Crystal record: Cs2Au2TiS4 (C222)

This crystal was derived from K2Ag2TiS4 (C222; itself a constructed crystal) by replacing K by Cs, then replacing Ag by Au.

How was it computed?
We optimised the atoms and lattice with plane-wave r2SCAN in our DFT code, keeping the symmetry. We then ran the hybrid HSE06 (Quantum ESPRESSO) on the result. For comparison we relaxed it with PBEsol (our DFT code).

Computing times, on virtual CPUs of a shared AMD EPYC server
Method | k-points | One run
r2SCAN (our DFT code) | 4×4×4 | 52 s on 1 CPU
PBEsol (our DFT code) | 4×4×4 | 27 s on 1 CPU
TASK (GPAW) | 4×4×4 | not given
HSE06 (Quantum ESPRESSO) | 3×3×2 | not given
PBEsol+DMFT (w2dynamics) | 6×6×6 | not given
One run is the wall time to compute the 9-atom cell from scratch, at fixed geometry with those k-points, plus any analysis of its bands, orbitals and charges, which differs between methods. DMFT's k-points and times are for primitive cells, which can have fewer atoms, and one run covers its bands and all the iterations of its loop.

The HSE06 k-mesh misses a band edge, which was reached by a step of 0.33 eV along the r2SCAN bands. The formation energy's elemental references include the S8 molecule.

What does the calculation predict?
Property | r2SCAN | HSE06 | PBEsol
Band gap (eV) | 1.35 | 1.90 | 1.09
Formation energy (eV/atom) | −1.111 | n/a | −0.988
Volume per atom (Å³) | 27.46 | n/a | 26.13
Mean static permittivity | n/a | n/a | 10.3
Bulk modulus (GPa) | n/a | n/a | 33
Harmonic-mean electron mass (m_e) | 0.651 | n/a | 0.580

In r2SCAN the gap is indirect; the valence edge is mainly S p and Au d; the conduction edge is mainly Ti d. Dynamical mean-field theory (PBEsol+DMFT in w2dynamics; U = 3.7 eV and J = 0.57 eV on Ti d; a static U of 3 eV on S p) describes the paramagnet at 600 K. Such results depend on U and J, and a gap is typically 0.6 eV off. The paramagnet is an insulator, whose states are 1% Ti d just below the gap and 70% just above. It has a gap of about 1.2 eV and no large unscreened d moment.

What is known of its stability?
At 0 K, r2SCAN finds a vibration that is very soft or unstable, though PBEsol finds no imaginary vibration at the zone centre.

Where are the atoms?
The crystal is orthorhombic (C222). Its primitive cell in extended XYZ format, in Å:
9
Lattice="2.9897 -6.936 0 2.9897 6.936 0 0 0 5.959" pbc="T T T"
S 4.305 -1.371 4.655
S 1.674 1.371 4.655
S 4.305 1.371 1.304
S 1.674 -1.371 1.304
Cs 1.495 3.468 1.609
Cs 1.495 -3.468 4.35
Ti 2.99 0 0
Au 0 0 0
Au 2.99 0 2.98